Relaxed surfaces of AgNiO3 (R-3)

Miller indices refer to the conventional cell with roughly a = 5.0 Å, c = 15.6 Å. A slab's termination, or an adsorbate's site, needn't be the most stable one. Unless it was free, the lattice is the bulk crystal's, which may come from another functional.

A (11-23) slab (10 Ag, 10 Ni and 30 O atoms, net moment 1.8 μB), relaxed in r2SCAN:
50
Lattice="5.7861 0 0 2.1241 8.3205 0 0 0 25.7427" pbc="T T F"
O 6.082 6.302 7.066
O 4.398 3.777 7.452
O 5.959 7.415 7.771
Ag 6.108 4.485 8.248
Ni 3.287 4.618 8.521
Ag 4.733 1.771 8.613
Ni 4.293 7.759 8.587
O 4.211 6.08 9.022
O 0.634 0.2 9.14
O 1.794 5.249 9.406
O 2.919 0.77 9.507
O 0.884 2.822 9.647
O 3.445 3.44 9.834
Ag 6.83 7.327 9.879
Ni 1.376 1.196 10.545
Ni 1.921 3.899 10.745
O 5.548 1.25 11.448
Ag 4.687 6.2 11.503
O 2.224 2.372 11.705
O 6.272 4.531 11.741
O 3.695 8.066 11.713
Ag 4.581 3.115 11.832
O 2.931 4.907 11.937
O 6.867 7.044 11.957
Ni 2.168 8.314 12.767
Ni 1.494 5.522 12.976
O 4.393 0.609 13.806
O 2.581 6.792 13.786
Ag 2.743 2.401 13.911
O 1.052 0.985 14.001
O 5.1 3.144 14.037
O 5.753 5.771 14.03
Ag 4.761 7.636 14.24
O 1.776 4.266 14.295
Ni 5.403 1.617 14.998
Ni 5.948 4.32 15.198
O 3.879 2.076 15.909
Ag 2.618 6.51 15.864
O 6.44 2.694 16.095
O 4.405 4.746 16.236
O 5.53 0.267 16.337
O 6.69 5.316 16.603
O 5.237 7.757 16.72
Ag 2.591 3.745 17.13
Ni 4.037 0.898 17.222
Ni 5.155 6.077 17.156
Ag 1.216 1.031 17.494
O 3.489 6.421 17.971
O 2.926 1.739 18.291
O 3.366 7.534 18.677

A (01-12) slab (6 Ag, 6 Ni and 18 O atoms, net moment 5.2 μB), relaxed in r2SCAN:
30
Lattice="4.9579 0 0 0 5.7861 0 0 0 24.4995" pbc="T T F"
O 0.544 3.712 7.409
O 1.544 1.131 7.546
Ag 2.379 4.741 7.591
Ni 0.004 2.071 7.972
O 3.93 0.588 8.342
O 3.386 2.952 8.465
Ni 2.461 1.44 9.13
Ag 4.887 4.633 9.334
O 0.903 2.336 9.542
O 1.861 5.612 9.864
O 3.106 1.602 10.877
O 4.054 4.826 11.29
Ag 4.935 2.621 11.475
Ni 2.472 5.783 11.59
O 1.492 4.318 12.216
O 0.987 0.882 12.284
Ni 0.007 5.203 12.909
Ag 2.502 2.579 13.025
O 3.383 0.374 13.209
O 4.331 3.597 13.622
O 0.618 5.374 14.635
O 1.576 2.864 14.957
Ag 2.55 0.567 15.166
Ni 0.018 3.76 15.369
O 4.051 2.248 16.035
O 3.507 4.612 16.158
Ni 2.475 3.129 16.528
Ag 0.1 0.459 16.908
O 0.935 4.069 16.953
O 1.935 1.488 17.091

A (01-15) slab (10 Ag, 10 Ni and 30 O atoms, net moment 5.6 μB), relaxed in r2SCAN with the first 20 atoms held:
50
Lattice="4.9579 0 0 2.4789 8.7461 0 0 0 26.5466" pbc="T T F"
O 1.876 1.981 11.168
Ni 2.479 3.75 11.267
O 3.452 5.339 11.34
Ag 2.479 7.285 11.319
O 5.861 4.485 11.941
O 4.055 0.602 12.137
O 3.985 8.494 12.738
Ni 2.479 1.337 12.811
Ag 4.958 6.548 12.759
O 3.082 3.106 12.91
O 6.834 7.214 13.637
Ni 4.958 0.237 13.735
O 0.973 1.826 13.809
Ag 4.958 3.772 13.787
O 3.382 0.971 14.409
O 4.055 5.835 14.606
Ag 2.479 3.035 15.228
O 1.506 4.981 15.206
Ni 2.479 6.57 15.28
O 3.082 8.339 15.378
O 3.502 7.318 7.276
O 6.035 6.881 7.573
Ni 7.085 8.37 7.936
O 5.244 1.33 8.118
Ag 2.504 5.662 8.256
O 3.037 0.174 8.725
Ag 2.214 2.136 8.714
O 4.382 5.323 8.713
Ni 4.697 7.226 8.735
O 3.168 7.952 9.534
O 1.63 4.192 9.558
Ag 4.832 1.307 10.283
O 3.981 3.247 10.269
O 5.531 6.64 10.343
Ni 4.961 4.834 10.352
O 4.384 3.68 16.204
Ni 4.955 5.485 16.194
Ag 2.605 0.267 16.263
O 5.935 7.073 16.277
O 1.79 2.368 17.013
O 3.328 6.128 16.989
O 4.4 1.399 17.821
Ni 5.218 3.094 17.811
O 5.534 4.997 17.834
Ag 2.744 8.184 17.833
Ag 2.454 4.658 18.291
O 2.193 0.244 18.428
Ni 2.83 1.95 18.61
O 3.88 3.439 18.974
O 1.456 3.002 19.27
